Relaxed surfaces of CsTeSbO6 (Imma)

Miller indices refer to the conventional cell with roughly a = 7.3 Å, b = 7.2 Å, c = 10.2 Å. A slab's termination, or an adsorbate's site, needn't be the most stable one. Unless it was free, the lattice is the bulk crystal's, which may come from another functional.

A (015) slab (12 Cs, 72 O, 12 Sb and 12 Te atoms), relaxed in r2SCAN with the first 43 atoms held:
108
Lattice="7.2106 0 0 -3.6053 18.8497 0 0 0 28.0873" pbc="T T F"
O 0 4.339 11.863
O 3.605 0.544 11.952
O 2.221 2.797 12.009
O 4.99 2.797 12.009
Te 0 17.457 12.134
O -1.385 13.268 12.259
O 1.385 13.268 12.259
O 0 15.521 12.316
O 3.605 11.726 12.405
O 2.221 5.577 12.794
O 4.99 5.577 12.794
Cs 3.605 15.366 12.865
Te 3.605 2.099 13.12
Sb -1.803 11.524 13.12
Sb 1.803 11.524 13.12
Cs 0 7.682 13.376
O -1.385 17.471 13.446
O 1.385 17.471 13.446
O 0 11.322 13.835
O 3.605 7.527 13.924
O 2.221 9.78 13.981
O 4.99 9.78 13.981
Te 3.605 5.591 14.106
O 2.221 1.401 14.231
O 4.99 1.401 14.231
O 3.605 3.654 14.288
O 3.605 18.709 14.377
Cs 0 3.499 14.837
O -2.221 12.56 14.766
O 2.221 12.56 14.766
Te 3.605 9.082 15.092
Sb -1.803 18.507 15.092
Sb 1.803 18.507 15.092
Cs 0 14.665 15.348
O 2.221 5.604 15.418
O 4.99 5.604 15.418
O 0 18.305 15.807
O 3.605 14.51 15.896
O -2.221 16.763 15.953
O 2.221 16.763 15.953
Te 3.605 12.574 16.078
O 2.221 8.384 16.203
O 4.99 8.384 16.203
O 0 1.995 7.551
O -2.41 17.529 7.929
O 2.41 17.529 7.929
Cs 3.605 0.827 8.095
Te 0 3.628 8.278
O 0 16.532 8.473
O -1.367 9.978 8.968
O 1.367 9.978 8.968
Te 0 7.206 9.336
Cs 3.605 12.209 9.346
Sb -1.802 16.372 9.259
Sb 1.802 16.372 9.259
O 1.413 3.381 9.543
O 5.797 3.381 9.543
O 3.605 15.832 9.842
O 0 12.369 9.935
O 1.413 6.176 10.04
O 5.797 6.176 10.04
O -1.393 14.596 9.99
O 1.393 14.596 9.99
Te 0 10.408 10.134
O 3.605 4.789 10.434
O 0 8.412 10.729
O -1.404 17.479 10.817
O 1.404 17.479 10.817
Cs 3.605 8.484 10.859
Sb 1.83 4.513 11.143
Sb 5.38 4.513 11.143
Te 0 13.897 11.118
Cs 0 0.774 11.359
O -1.381 10.508 11.509
O 1.381 10.508 11.509
O 3.605 10.637 16.283
O 0 6.707 16.378
O 1.371 0.66 16.719
O 5.84 0.66 16.719
Cs 0 10.589 16.713
Sb 1.824 6.643 17.07
Sb 5.386 6.643 17.07
Te 3.605 16.089 17.089
Cs 3.605 2.592 17.408
O -2.213 12.581 17.391
O 2.213 12.581 17.391
O 0 2.703 17.605
O 3.605 6.521 17.855
O 1.467 4.888 18.019
O 5.743 4.888 18.019
Te 0 0.701 18.108
O -2.186 15.349 18.158
O 2.186 15.349 18.158
O 3.605 17.592 18.283
O 0 8.318 18.586
O -1.175 7.547 18.797
O 1.175 7.547 18.797
O 0 14.301 18.78
Te 0 4.067 18.852
Cs 0 17.653 18.882
Sb -1.835 13.599 19.029
Sb 1.835 13.599 19.029
O 1.371 1.029 19.299
O 5.84 1.029 19.299
Cs 3.605 10.061 19.676
O 3.605 13.692 19.874
O -1.366 12.124 20.058
O 1.366 12.124 20.058

A (015) slab (12 Cs, 72 O, 12 Sb and 12 Te atoms), relaxed in r2SCAN with the first 43 atoms held:
108
Lattice="7.2106 0 0 -3.6053 18.8497 0 0 0 28.0873" pbc="T T F"
O 0 4.339 11.863
O 3.605 0.544 11.952
O 2.221 2.797 12.009
O 4.99 2.797 12.009
Te 0 17.457 12.134
O -1.385 13.268 12.259
O 1.385 13.268 12.259
O 0 15.521 12.316
O 3.605 11.726 12.405
O 2.221 5.577 12.794
O 4.99 5.577 12.794
Cs 3.605 15.366 12.865
Te 3.605 2.099 13.12
Sb -1.803 11.524 13.12
Sb 1.803 11.524 13.12
Cs 0 7.682 13.376
O -1.385 17.471 13.446
O 1.385 17.471 13.446
O 0 11.322 13.835
O 3.605 7.527 13.924
O 2.221 9.78 13.981
O 4.99 9.78 13.981
Te 3.605 5.591 14.106
O 2.221 1.401 14.231
O 4.99 1.401 14.231
O 3.605 3.654 14.288
O 3.605 18.709 14.377
Cs 0 3.499 14.837
O -2.221 12.56 14.766
O 2.221 12.56 14.766
Te 3.605 9.082 15.092
Sb -1.803 18.507 15.092
Sb 1.803 18.507 15.092
Cs 0 14.665 15.348
O 2.221 5.604 15.418
O 4.99 5.604 15.418
O 0 18.305 15.807
O 3.605 14.51 15.896
O -2.221 16.763 15.953
O 2.221 16.763 15.953
Te 3.605 12.574 16.078
O 2.221 8.384 16.203
O 4.99 8.384 16.203
O 0 2.043 7.511
O -2.358 17.637 7.985
O 2.358 17.637 7.985
Cs 3.605 0.836 8.054
Te 0 3.658 8.275
O 0 16.455 8.441
O -1.363 9.995 8.961
O 1.363 9.995 8.961
Sb -1.794 16.383 9.242
Sb 1.794 16.383 9.242
Te 0 7.205 9.339
Cs 3.605 12.252 9.355
O 1.411 3.389 9.538
O 5.799 3.389 9.538
O 3.605 15.798 9.755
O 0 12.377 9.936
O 1.414 6.183 10.048
O 5.797 6.183 10.048
O -1.401 14.609 10.008
O 1.401 14.609 10.008
Te 0 10.42 10.134
O 3.605 4.791 10.434
O 0 8.422 10.722
O -1.4 17.468 10.817
O 1.4 17.468 10.817
Cs 3.605 8.488 10.857
Sb 1.831 4.513 11.143
Sb 5.38 4.513 11.143
Te 0 13.907 11.12
Cs 0 0.77 11.305
O -1.381 10.509 11.507
O 1.381 10.509 11.507
O 3.605 10.637 16.283
O 0 6.707 16.378
O 1.371 0.659 16.72
O 5.839 0.659 16.72
Cs 0 10.589 16.712
Sb 1.824 6.643 17.069
Sb 5.386 6.643 17.069
Te 3.605 16.089 17.088
Cs 3.605 2.596 17.398
O -2.213 12.581 17.391
O 2.213 12.581 17.391
O 0 2.702 17.606
O 3.605 6.521 17.856
O 1.467 4.887 18.02
O 5.743 4.887 18.02
Te 0 0.701 18.107
O -2.186 15.35 18.158
O 2.186 15.35 18.158
O 3.605 17.592 18.283
O 0 8.318 18.585
O -1.176 7.547 18.797
O 1.176 7.547 18.797
O 0 14.305 18.782
Te 0 4.067 18.853
Cs 0 17.652 18.878
Sb -1.834 13.6 19.029
Sb 1.834 13.6 19.029
O 1.369 1.029 19.301
O 5.842 1.029 19.301
Cs 3.605 10.06 19.675
O 3.605 13.691 19.873
O -1.363 12.126 20.059
O 1.363 12.126 20.059

A (130) slab (10 Cs, 60 O, 10 Sb and 10 Te atoms), relaxed in r2SCAN with the first 33 atoms held:
90
Lattice="10.246 0 0 5.123 11.4082 0 0 0 28.2803" pbc="T T F"
O 6.382 5.684 12.064
O 8.987 4.892 12.33
Te 10.246 3.461 12.42
Sb 7.685 9.165 12.42
O 1.259 2.031 12.51
O 3.864 1.238 12.776
O 4.422 7.456 12.994
O 8.427 7.456 12.994
Cs 11.517 7.456 12.994
O 8.987 2.266 13.211
O 6.382 1.473 13.477
Te 5.123 0.043 13.567
Sb 7.685 5.747 13.567
O 8.987 10.021 13.657
O 6.382 9.229 13.923
Cs 3.852 4.038 14.14
O 6.942 4.038 14.14
O 10.947 4.038 14.14
O 11.505 10.256 14.357
O 14.11 9.464 14.623
Sb 7.685 2.329 14.713
Te 5.123 8.033 14.713
O 6.382 6.603 14.803
O 8.987 5.81 15.069
Cs 1.271 0.62 15.287
O 4.422 0.62 15.287
O 8.427 0.62 15.287
O 3.864 6.838 15.504
O 11.505 6.045 15.77
Te 10.246 4.615 15.86
Sb 12.808 10.319 15.86
O 8.987 3.185 15.95
O 6.382 2.392 16.216
O 10.268 1.291 7.577
O 13.603 8.753 7.656
Cs 6.308 9.946 8.092
O 9.003 3.563 8.34
O 9.545 9.701 8.407
O 11.792 3.753 8.781
Te 10.376 2.5 8.924
O 12.473 6.167 9.116
Sb 12.892 8.058 9.165
Cs 8.726 6.414 9.407
O 11.702 11.173 9.408
O 5.478 6.317 9.541
O 1.231 1.176 9.83
O 3.926 0.409 10.046
Te 10.216 10.272 10.043
O 11.319 8.551 10.13
Sb 2.556 4.622 10.241
Cs 6.431 2.79 10.317
O 9.576 2.82 10.71
O 3.375 2.964 10.742
O 3.805 8.234 10.678
O 8.967 9.104 10.921
Te 5.152 6.898 11.238
O 6.403 8.343 11.164
Sb 2.597 1.168 11.259
O 11.391 4.733 11.54
O 3.704 5.569 11.469
O 10.926 10.783 11.857
O 6.95 10.891 11.857
Cs 14.096 10.986 11.877
O 12.113 8.582 16.398
O 5.934 8.691 16.417
Cs 9.14 8.543 16.486
O 11.413 3.368 16.713
O 3.719 2.554 16.809
Te 5.127 1.184 17.043
Sb 12.853 6.911 17.042
O 11.509 11.139 17.099
O 3.425 5.147 17.544
O 14.057 10.386 17.461
O 9.526 5.201 17.561
O 8.851 11.326 17.632
Sb 2.556 3.492 18.038
Te 5.183 9.241 18.066
Cs 6.439 5.46 18.205
O 3.985 7.745 18.203
O 6.14 10.955 18.201
O 11.557 6.925 18.514
O 5.475 1.786 18.735
Cs 8.601 1.815 18.803
O 2.198 1.949 19.129
Sb 2.659 0.037 19.25
Te 10.279 5.677 19.259
O 6.241 8.551 19.347
O 11.748 4.421 19.428
O 9.264 7.127 19.692
O 9.253 4.504 20.221

A (013) slab (8 Cs, 48 O, 8 Sb and 8 Te atoms), relaxed in r2SCAN with the first 29 atoms held:
72
Lattice="7.2106 0 0 -3.6053 12.0295 0 0 0 28.1163" pbc="T T F"
O 0 1.343 11.814
Te 0 3.283 11.952
Sb -1.803 9.297 11.952
Sb 1.803 9.297 11.952
O 0 5.223 12.09
Cs 3.605 1.1 12.33
O -1.385 7.436 12.516
O 1.385 7.436 12.516
O 3.605 8.981 12.624
O 1.385 3.081 13.249
O 5.826 3.081 13.249
Te 0 6.565 13.497
O -1.385 10.05 13.746
O 1.385 10.05 13.746
O 3.605 4.149 14.37
O -1.385 5.695 14.479
O 1.385 5.695 14.479
Cs 0 0.001 14.665
O 0 7.908 14.904
Sb 1.803 3.833 15.042
Sb 5.408 3.833 15.042
Te 0 9.848 15.042
O 0 11.788 15.18
Cs 3.605 7.665 15.42
O 2.221 1.971 15.606
O 4.99 1.971 15.606
O 0 3.517 15.715
O -1.385 9.646 16.339
O 1.385 9.646 16.339
O 2.624 3.185 7.291
O 4.587 3.185 7.291
O 0 3.136 8.225
Cs 0 10.897 8.652
Sb 1.813 2.705 8.945
Sb 5.397 2.705 8.945
O 3.605 6.514 8.937
Te 3.605 8.342 8.927
O 3.605 10.68 9.021
Cs 0 6.361 9.321
O 1.427 0.873 9.391
O 5.783 0.873 9.391
O 3.605 2.5 9.749
O -2.12 8.525 10.132
O 2.12 8.525 10.132
Te 3.605 11.956 10.354
O 1.372 3.609 10.624
O 5.839 3.609 10.624
O 0 9.632 11.288
O -2.205 11.164 11.39
O 2.205 11.164 11.39
Cs 3.605 5.472 11.759
Te 3.605 1.132 16.614
O 2.239 4.599 16.795
O 4.971 4.599 16.795
O 3.605 10.384 17.272
O 2.155 0.255 17.54
O 5.055 0.255 17.54
Cs 0 6.414 17.824
O 3.605 2.442 18.023
O 3.605 6.511 18.029
Sb -1.828 10.44 18.106
Sb 1.828 10.44 18.106
Te 3.605 4.409 18.172
Cs 0 2.385 18.864
O 0 10.246 18.854
O -2.129 8.621 18.968
O 2.129 8.621 18.968
O 2.237 4.547 19.401
O 4.974 4.547 19.401
Te 3.605 7.596 19.531
O -2.899 11.255 19.73
O 2.899 11.255 19.73

A (114) slab (10 Cs, 60 O, 10 Sb and 10 Te atoms), relaxed in r2SCAN with the first 36 atoms held:
90
Lattice="10.2295 0 0 5.0505 11.4405 0 0 0 27.6374" pbc="T T F"
O 8.959 6.786 11.664
O 11.484 6.038 11.914
O 3.828 3.123 12.023
Te 2.541 4.581 11.968
Sb 10.181 10.301 11.968
O 6.353 2.376 12.272
O 10.911 8.542 12.544
Cs 3.796 8.58 12.549
O 6.91 8.607 12.576
O 11.533 3.372 12.771
O 8.943 2.623 13.022
Sb 7.672 1.147 13.113
Te 10.197 6.867 13.113
O 11.452 11.112 13.205
O 8.862 10.363 13.456
O 3.255 5.128 13.65
Cs 6.369 5.155 13.677
O 9.483 5.192 13.683
O 14.042 11.359 13.955
O 6.337 10.611 14.204
Sb 10.213 3.434 14.258
O 8.911 7.697 14.313
Te 7.624 9.154 14.258
O 11.435 6.949 14.562
Cs 3.828 1.713 14.84
O 10.943 1.675 14.834
O 6.942 1.739 14.867
O 6.386 7.945 15.061
O 3.796 7.196 15.312
Te 0 0 15.404
Sb 2.525 5.72 15.404
O 11.484 4.244 15.495
O 8.894 3.496 15.746
O 8.338 9.701 15.941
Cs 11.452 9.728 15.968
O 4.337 9.766 15.973
O 1.418 3.061 7.501
O 8.536 0.601 8.283
O 3.878 4.952 8.297
O 6.589 5.793 8.325
Sb 2.717 3.518 8.674
Te 5.035 9.161 8.679
O 4.326 7.464 8.926
O 8.059 7.475 9.045
Cs 8.73 3.902 9.129
Cs 11.121 7.431 9.195
O 3.824 2.114 9.384
O 6.425 1.491 9.625
Sb 5.204 5.747 9.612
Te 7.673 0.035 9.75
O 13.767 9.786 9.681
O 6.191 9.38 10.104
O 5.784 3.934 10.225
O 11.971 3.98 10.282
O 11.411 10.271 10.33
O 8.923 9.493 10.728
Te 5.122 2.284 10.842
Sb 7.626 7.998 10.827
O 3.694 5.728 10.991
O 6.145 6.696 11.024
O 8.493 0.555 11.332
O 4.419 0.632 11.425
Cs 1.394 0.616 11.567
O 6.211 3.638 16.465
O 3.696 4.526 16.491
Sb 5.109 8.042 16.533
O 8.933 0.779 16.568
Te 7.676 2.298 16.59
O 1.24 0.057 16.81
O 5.679 6.266 17.107
O 11.854 6.38 17.155
O 6.39 0.974 17.262
O 3.705 0.475 17.532
Te 5.154 4.558 17.8
O 6.319 8.761 17.821
Sb 7.588 10.281 17.797
O 3.644 8.227 18.062
Cs 11.425 2.724 18.199
O 8.261 2.71 18.26
Cs 8.568 6.412 18.43
O 4.316 2.917 18.452
O 9.051 9.337 18.559
Sb 5.068 1.145 18.651
Te 12.819 6.841 18.675
O 3.658 5.413 19.099
O 6.288 4.689 19.182
O 6.854 11.069 19.384
Cs 13.892 11.256 19.604
O 11.689 7.322 19.953
O 5.78 0.589 20.219

A (231) slab (12 Cs, 72 O, 12 Sb and 12 Te atoms), relaxed in r2SCAN with the first 41 atoms held:
108
Lattice="7.2392 0 0 3.5678 18.785 0 0 0 28.2771" pbc="T T F"
Te 1.773 3.798 11.989
O 3.191 7.989 12.132
O 1.757 5.693 12.203
O 7.569 8.027 12.159
O 5.416 9.523 12.277
O 6.758 15.668 12.617
Cs 5.377 5.888 12.727
O 3.957 15.648 12.66
Sb 1.779 0.315 12.975
Sb 3.563 9.707 12.975
Te 7.182 9.707 12.975
Cs 8.987 13.526 13.223
O 7.607 3.746 13.333
O 3.168 3.766 13.289
O 8.948 9.891 13.673
O 5.368 13.721 13.747
O 3.935 11.426 13.817
O 6.796 11.388 13.791
Te 5.352 15.617 13.96
O 3.202 1.023 14.103
O 0.341 1.061 14.13
O 5.428 2.558 14.248
O 5.336 17.512 14.174
O 3.969 8.683 14.631
O 6.769 8.702 14.588
Cs 8.957 17.707 14.698
Sb 3.574 2.741 14.946
Te 7.194 2.741 14.946
Sb 5.358 12.134 14.946
Cs 1.76 6.561 15.194
O 3.947 15.566 15.304
O 6.748 15.585 15.261
O 1.72 2.925 15.644
O 5.38 6.756 15.718
O 6.807 4.422 15.762
O 3.946 4.46 15.788
Te 5.364 8.651 15.931
O 5.348 10.547 16.145
O 6.782 12.842 16.074
O 3.921 12.88 16.101
O 9.008 14.377 16.219
O 6.836 3.61 7.804
O 4.09 3.48 8.032
O 1.867 4.839 8.298
Cs 1.688 1.452 8.384
O 3.119 11.055 8.702
O 7.626 11.1 8.781
Te 3.589 4.841 9.104
Sb 7.257 4.879 9.066
Sb 8.939 14.189 9.103
Cs 5.394 8.949 9.181
O 8.328 17.373 9.406
O 5.376 5.375 9.567
O 3.233 6.57 9.829
O 7.565 6.617 9.829
O 1.754 8.889 9.786
O 9.599 17.935 9.752
O 3.218 15.123 9.927
Te 9.024 10.822 9.972
O 7.437 14.957 10.158
O 5.425 16.691 10.26
O 9.057 12.754 10.415
O 3.22 3.829 10.671
O 7.634 3.793 10.651
Cs 5.314 12.788 10.691
Sb 1.767 7.347 10.97
Sb 3.51 16.703 11.023
Te 7.217 16.659 11.03
Cs 5.401 1.715 11.301
O 3.166 10.716 11.336
O 7.609 10.717 11.389
O 1.795 1.906 11.742
O 3.901 18.427 11.845
O 6.863 18.375 11.833
O 8.945 16.564 11.879
O 6.786 1.756 16.536
O 3.967 1.718 16.573
Cs 8.96 10.803 16.595
Te 3.558 14.553 16.909
Sb 7.123 14.551 16.911
Sb 5.372 5.075 16.95
O 6.772 8.659 17.247
Cs 5.33 18.401 17.23
O 3.909 8.653 17.263
O 8.983 18.484 17.436
O 5.297 14.743 17.621
Te 5.359 1.6 17.929
O 3.143 16.126 17.886
O 7.513 16.155 17.924
O 5.345 3.534 18.135
O 3.891 5.822 18.131
O 6.823 5.777 18.096
O 1.77 7.246 18.102
O 3.155 13.386 18.516
O 7.521 13.36 18.554
Cs 1.76 3.405 18.76
Sb 7.156 7.531 18.791
Te 3.538 7.562 18.772
Sb 8.938 17.127 18.865
O 6.746 1.356 19.14
O 4.023 1.289 19.182
O 5.298 7.7 19.485
Te 8.958 13.498 19.723
O 2.984 8.542 20.179
O 7.615 8.429 20.332
O 8.981 15.118 20.502
O 9.011 11.996 20.688
Cs 5.419 10.366 20.909

A (231) slab (12 Cs, 72 O, 12 Sb and 12 Te atoms), relaxed in r2SCAN with the first 41 atoms held:
108
Lattice="7.2392 0 0 3.5678 18.785 0 0 0 28.2771" pbc="T T F"
Te 1.773 3.798 11.989
O 3.191 7.989 12.132
O 1.757 5.693 12.203
O 7.569 8.027 12.159
O 5.416 9.523 12.277
O 6.758 15.668 12.617
Cs 5.377 5.888 12.727
O 3.957 15.648 12.66
Sb 1.779 0.315 12.975
Sb 3.563 9.707 12.975
Te 7.182 9.707 12.975
Cs 8.987 13.526 13.223
O 7.607 3.746 13.333
O 3.168 3.766 13.289
O 8.948 9.891 13.673
O 5.368 13.721 13.747
O 3.935 11.426 13.817
O 6.796 11.388 13.791
Te 5.352 15.617 13.96
O 3.202 1.023 14.103
O 0.341 1.061 14.13
O 5.428 2.558 14.248
O 5.336 17.512 14.174
O 3.969 8.683 14.631
O 6.769 8.702 14.588
Cs 8.957 17.707 14.698
Sb 3.574 2.741 14.946
Te 7.194 2.741 14.946
Sb 5.358 12.134 14.946
Cs 1.76 6.561 15.194
O 3.947 15.566 15.304
O 6.748 15.585 15.261
O 1.72 2.925 15.644
O 5.38 6.756 15.718
O 6.807 4.422 15.762
O 3.946 4.46 15.788
Te 5.364 8.651 15.931
O 5.348 10.547 16.145
O 6.782 12.842 16.074
O 3.921 12.88 16.101
O 9.008 14.377 16.219
O 6.841 3.61 7.803
O 4.08 3.474 8.035
O 1.868 4.856 8.294
Cs 1.69 1.45 8.39
O 3.125 11.055 8.707
O 7.62 11.097 8.786
Te 3.589 4.84 9.104
Sb 7.26 4.881 9.064
Sb 8.94 14.193 9.099
Cs 5.393 8.949 9.183
O 8.326 17.378 9.407
O 5.377 5.374 9.56
O 3.237 6.568 9.834
O 7.564 6.618 9.831
O 1.757 8.887 9.782
O 9.599 17.934 9.75
O 3.219 15.123 9.926
Te 9.024 10.822 9.97
O 7.438 14.959 10.155
O 5.425 16.691 10.259
O 9.056 12.755 10.409
O 7.636 3.794 10.648
O 3.219 3.829 10.67
Cs 5.317 12.781 10.69
Sb 1.768 7.347 10.971
Sb 3.511 16.702 11.024
Te 7.218 16.659 11.031
Cs 5.403 1.717 11.305
O 3.163 10.716 11.338
O 7.611 10.715 11.39
O 1.795 1.906 11.741
O 3.901 18.427 11.843
O 6.864 18.375 11.833
O 8.945 16.563 11.879
O 6.785 1.759 16.536
O 3.97 1.714 16.569
Cs 8.959 10.801 16.602
Te 3.557 14.552 16.91
Sb 7.123 14.551 16.912
Sb 5.369 5.078 16.951
Cs 5.327 18.404 17.236
O 3.906 8.653 17.255
O 6.764 8.657 17.259
O 8.993 18.485 17.441
O 5.297 14.744 17.621
Te 5.358 1.602 17.93
O 3.142 16.125 17.887
O 7.512 16.158 17.922
O 5.334 3.536 18.136
O 3.882 5.833 18.117
O 6.821 5.771 18.095
O 1.762 7.241 18.111
O 3.155 13.385 18.517
O 7.521 13.362 18.554
Cs 1.766 3.414 18.755
Sb 7.147 7.523 18.802
Te 3.531 7.575 18.768
Sb 8.937 17.123 18.868
O 6.749 1.366 19.139
O 4.018 1.285 19.177
O 5.286 7.674 19.491
Te 8.958 13.498 19.724
O 2.99 8.624 20.13
O 7.604 8.388 20.362
O 8.983 15.12 20.499
O 9.01 12 20.693
Cs 5.417 10.344 20.937

A (321) slab (12 Cs, 72 O, 12 Sb and 12 Te atoms), relaxed in r2SCAN with the first 41 atoms held:
108
Lattice="7.2392 0 0 -3.6132 18.8287 0 0 0 28.2616" pbc="T T F"
Sb 0.006 3.483 12.015
O -1.394 7.714 12.149
O 1.407 7.674 12.123
O -0.005 5.464 12.206
O 3.667 9.205 12.307
O -2.181 15.377 12.606
O 2.197 15.358 12.649
Cs 3.616 5.572 12.754
Te 0 0 12.998
Te -1.807 9.414 12.998
Sb 1.813 9.414 12.998
Cs 0.01 13.257 13.242
O 1.429 3.471 13.347
O 5.807 3.452 13.39
O -0.041 9.623 13.689
O 5.02 11.115 13.847
O 3.631 13.365 13.79
O 2.219 11.154 13.873
Sb 3.62 15.345 13.981
O 1.395 0.707 14.089
O 5.834 0.747 14.116
O 3.61 17.325 14.172
O 3.655 2.238 14.273
O 2.185 8.391 14.615
O 5.046 8.41 14.573
Cs -0.009 17.433 14.72
Sb 1.801 2.447 14.964
Te 5.421 2.447 14.964
Te 3.614 11.862 14.964
Cs -0.002 6.29 15.208
O -2.196 15.332 15.313
O 2.183 15.314 15.356
O -0.053 2.656 15.655
O 5.008 4.148 15.813
O 2.207 4.187 15.839
O 3.619 6.398 15.757
Sb 3.609 8.378 15.948
O 3.598 10.359 16.139
O -2.229 12.569 16.056
O 2.209 12.609 16.082
O 0.03 14.1 16.24
Cs 0.05 2.341 6.485
O 5.098 4.004 7.404
O 2.395 3.192 8.045
O 0.197 4.583 8.386
O -1.237 10.65 8.665
O 1.298 11.923 9.049
Sb 5.536 4.629 9.064
Te 1.902 4.478 9.21
Cs 3.831 8.776 9.232
Te 0.217 13.592 9.191
O 0.635 17.119 9.449
O 3.669 5.006 9.718
O -0.625 17.682 9.809
O 1.523 6.245 9.949
O 5.855 6.376 9.862
O 0.122 8.55 9.858
O -1.369 14.949 9.885
Sb -0.017 10.645 10.056
O 1.566 14.56 10.137
O 3.655 16.397 10.299
O 5.883 3.479 10.581
O -0.531 12.593 10.595
O 1.536 3.486 10.745
Cs 3.757 12.599 10.763
Te 0.041 7.046 10.988
Te -1.741 16.379 11.026
Sb 1.775 16.36 11.044
Cs 3.681 1.371 11.195
O -1.46 10.363 11.435
O 1.44 10.484 11.385
O -0.013 1.518 11.838
O -0.013 16.336 11.922
O -2.151 18.102 11.929
O 2.179 18.128 11.944
O 2.059 1.449 16.637
O 5.106 1.465 16.59
Cs -0.028 10.532 16.689
Te 3.58 4.871 16.949
Sb -1.856 14.289 16.919
Te 1.82 14.29 16.918
Cs 3.607 18.013 17.039
O 2.057 8.307 17.186
O 4.974 8.376 17.385
O 0.011 18.24 17.513
O 3.558 14.569 17.62
Sb 3.582 1.359 17.819
O -1.442 16.008 17.908
O 1.392 15.983 17.858
O 2.134 5.608 18.023
O 3.573 3.335 18.084
O 4.991 5.517 18.098
O -0.038 6.711 18.405
O -1.495 13.196 18.525
O 1.448 13.224 18.494
Cs 0.002 3.43 18.637
Te 1.711 7.412 18.783
Sb 5.303 7.267 18.934
Te -0.021 16.794 18.872
O 2.845 1.092 19.628
O 4.429 1.125 19.583
O 3.396 7.289 19.632
Sb -0.03 13.354 19.744
O 1.204 8.818 19.781
O 0.007 15.18 20.217
O -1.504 8.061 20.512
Cs 3.669 10.262 20.851
O 0.01 12.001 20.945

A (103) slab (8 Cs, 48 O, 8 Sb and 8 Te atoms), relaxed in r2SCAN with the first 27 atoms held:
72
Lattice="7.2561 0 0 3.628 11.9679 0 0 0 28.9658" pbc="T T F"
O 0.369 0.712 12.238
O 3.259 0.712 12.238
Sb 5.442 9.242 12.425
O 3.997 5.804 12.613
O 6.887 5.804 12.613
O 9.07 11.668 13.335
O 3.997 10.178 13.424
O 6.887 10.178 13.424
Cs 1.814 3.802 13.574
O 5.442 7.931 13.869
Te 0 0 13.969
Te 3.628 0 13.969
Sb 5.442 5.984 13.969
O 5.442 4.037 14.069
Cs 9.07 8.165 14.363
O 3.997 1.79 14.514
O 6.887 1.79 14.514
O 1.814 0.3 14.603
O 3.997 6.164 15.325
O 6.887 6.164 15.325
Sb 5.442 2.726 15.512
O 7.626 11.255 15.699
O 10.515 11.255 15.699
O 1.814 5.151 16.422
O 3.997 3.661 16.51
O 6.887 3.661 16.51
Cs 5.442 9.254 16.661
Cs 5.442 8.888 8.33
O 1.024 0.363 9.081
O 2.604 0.363 9.081
O 3.229 7.224 9.202
O 7.655 7.224 9.202
Sb 1.814 3.827 9.399
Cs 9.07 9.911 10.205
O 5.442 6.188 10.317
O 3.264 4.676 10.378
O 7.62 4.676 10.378
O 1.814 2.448 10.806
Te 3.614 6.542 10.843
Te 7.27 6.542 10.843
Sb 1.814 0.516 10.898
O 5.442 10.557 10.988
Cs 5.442 2.867 11.317
O 3.981 8.341 11.5
O 6.903 8.341 11.5
O 9.07 6.745 11.608
O 5.442 1.444 16.972
Te 3.652 5.448 17.036
Te 7.232 5.448 17.036
Sb 9.07 11.489 17.023
Cs 1.814 1.727 17.342
O 9.07 9.556 17.34
O 5.442 5.784 17.69
O 3.222 7.198 17.684
O 7.662 7.198 17.684
O 7.586 11.719 18.389
O 10.554 11.719 18.389
Sb 9.07 8.152 18.693
O 3.29 4.639 18.788
O 7.594 4.639 18.788
O 5.442 10.487 19.394
O 3.328 9.014 19.71
O 7.556 9.014 19.71
Sb 1.814 4.994 19.964
Te 3.632 10.848 20.013
Te 7.252 10.848 20.013
O 9.07 6.871 20.201
O 9.07 11.055 20.621
O 1.814 3.891 21.397
O 4.088 11.928 21.361
O 6.796 11.928 21.361
Cs 5.442 2.013 21.66
